Relaxed point defects in Fe5Ni4 (I4/mmm)

Each is one defect in a periodic cell, named by the atoms that it adds and removes. Nearby atoms may have rearranged, and its site needn't be the most stable one. Unless it was free, the lattice is the bulk crystal's, which may come from another functional.

One Fe vacancy (Fe39Ni32, net moment 135 μB), relaxed in r2SCAN:
71
Lattice="7.4836 0 -7.2794 0 -7.4836 -7.2794 -7.4836 0 -7.2794" pbc="T T T"
Fe 0 -5.028 -18.164
Fe -3.771 -6.193 -16.357
Ni -1.265 -6.218 -16.351
Ni 1.265 -6.218 -16.351
Fe 3.771 -6.193 -16.357
Fe -1.29 -3.712 -16.357
Fe 1.29 -3.712 -16.357
Ni -2.503 -4.981 -14.559
Fe 0 -5.008 -14.559
Ni 2.503 -4.981 -14.559
Fe 0 -2.217 -14.559
Fe -3.771 -6.193 -12.76
Ni -1.265 -6.218 -12.767
Ni 1.265 -6.218 -12.767
Fe 3.771 -6.193 -12.76
Fe -1.29 -3.712 -12.76
Fe 1.29 -3.712 -12.76
Ni -6.233 -6.233 -12.676
Ni 6.233 -6.233 -12.676
Fe -3.742 -3.742 -12.746
Fe 3.742 -3.742 -12.746
Ni -1.251 -1.251 -12.676
Ni 1.251 -1.251 -12.676
Fe 0 -5.028 -10.953
Ni -4.992 -4.992 -10.902
Ni -2.491 -4.992 -10.936
Ni 2.491 -4.992 -10.936
Ni 4.992 -4.992 -10.902
Ni -4.992 -2.491 -10.936
Ni -2.491 -2.491 -10.902
Fe 0 -2.456 -10.885
Ni 2.491 -2.491 -10.902
Ni 4.992 -2.491 -10.936
Fe -2.456 0 -10.885
Fe 0 0 -10.868
Fe 2.456 0 -10.885
Ni -1.251 -6.233 -9.162
Ni 1.251 -6.233 -9.162
Ni -6.233 -1.251 -9.162
Ni 6.233 -1.251 -9.162
Fe -1.29 -3.771 -9.078
Fe 1.29 -3.771 -9.078
Fe -3.742 -3.742 -9.092
Fe 3.742 -3.742 -9.092
Fe -3.771 -1.29 -9.078
Ni -1.265 -1.265 -9.071
Ni 1.265 -1.265 -9.071
Fe 3.771 -1.29 -9.078
Fe 0 -5.266 -7.279
Ni -2.456 -5.028 -7.279
Ni 2.456 -5.028 -7.279
Ni -5.028 -2.456 -7.279
Ni -2.503 -2.503 -7.279
Fe 0 -2.476 -7.279
Ni 2.503 -2.503 -7.279
Ni 5.028 -2.456 -7.279
Fe -5.266 0 -7.279
Fe -2.476 0 -7.279
Fe 0 0 -7.279
Fe 2.476 0 -7.279
Fe 5.266 0 -7.279
Fe -1.29 -3.771 -5.481
Fe 1.29 -3.771 -5.481
Fe -3.771 -1.29 -5.481
Ni -1.265 -1.265 -5.488
Ni 1.265 -1.265 -5.488
Fe 3.771 -1.29 -5.481
Fe 0 -2.456 -3.674
Fe -2.456 0 -3.674
Fe 0 0 -3.69
Fe 2.456 0 -3.674

One Ni vacancy (Fe40Ni31, net moment 136.8 μB), relaxed in r2SCAN:
71
Lattice="7.4836 0 -7.2794 0 -7.4836 -7.2794 -7.4836 0 -7.2794" pbc="T T T"
Fe 0.007 -7.477 -18.203
Fe -0.003 -5.035 -18.197
Fe -3.751 -6.171 -16.369
Ni -1.254 -6.234 -16.376
Ni 1.258 -6.225 -16.378
Fe 3.747 -6.183 -16.377
Fe -1.302 -3.744 -16.375
Fe 1.301 -3.737 -16.377
Fe -2.452 -7.473 -14.559
Fe -5.036 -7.421 -14.559
Ni -2.493 -5.007 -14.559
Fe -0.001 -5.042 -14.559
Ni 2.492 -4.992 -14.559
Fe -0.003 -2.435 -14.559
Fe -3.744 -3.744 -12.766
Ni -6.215 -6.215 -12.747
Fe -3.751 -6.171 -12.749
Ni -1.254 -6.234 -12.741
Ni 1.258 -6.225 -12.739
Fe 3.747 -6.183 -12.741
Ni 6.238 -6.225 -12.741
Fe -1.302 -3.744 -12.743
Fe 1.301 -3.737 -12.741
Fe 3.741 -3.742 -12.737
Ni -1.256 -1.256 -12.741
Ni 1.259 -1.246 -12.741
Fe 0.007 -7.477 -10.915
Ni -4.995 -4.995 -10.934
Ni -2.493 -5.006 -10.931
Fe -0.003 -5.035 -10.921
Ni 2.489 -4.995 -10.904
Ni 4.99 -5.006 -10.907
Ni -5.006 -2.493 -10.931
Ni -2.494 -2.494 -10.923
Ni 2.478 -2.493 -10.907
Ni 4.99 -2.494 -10.915
Fe -0.009 -2.436 -10.92
Fe -2.436 -0.009 -10.92
Fe 2.449 -0.003 -10.917
Ni -1.246 -6.225 -9.097
Ni 1.268 -6.215 -9.091
Fe 1.312 -3.751 -9.089
Fe -3.742 -3.742 -9.101
Fe -1.298 -3.749 -9.093
Fe 3.74 -3.744 -9.072
Fe -3.749 -1.298 -9.093
Ni -1.261 -1.261 -9.1
Ni 1.249 -1.254 -9.097
Fe 3.739 -1.302 -9.096
Ni 6.227 -1.256 -9.097
Ni -6.225 -1.246 -9.097
Fe 0.009 -7.475 -7.279
Ni -2.478 -4.997 -7.279
Fe 0.062 -5.036 -7.279
Ni -4.997 -2.478 -7.279
Ni -2.487 -2.487 -7.279
Fe 0.011 -2.452 -7.279
Ni 2.477 -2.493 -7.279
Ni 4.985 -2.499 -7.279
Fe -0.004 -0.004 -7.279
Fe 2.441 -0.001 -7.279
Fe 5.048 -0.003 -7.279
Fe 1.312 -3.751 -5.469
Fe -1.298 -3.749 -5.466
Fe -3.749 -1.298 -5.466
Ni -1.261 -1.261 -5.459
Ni 1.249 -1.254 -5.462
Fe 3.739 -1.302 -5.463
Fe -0.009 -2.436 -3.639
Fe -2.436 -0.009 -3.639
Fe 2.449 -0.003 -3.642
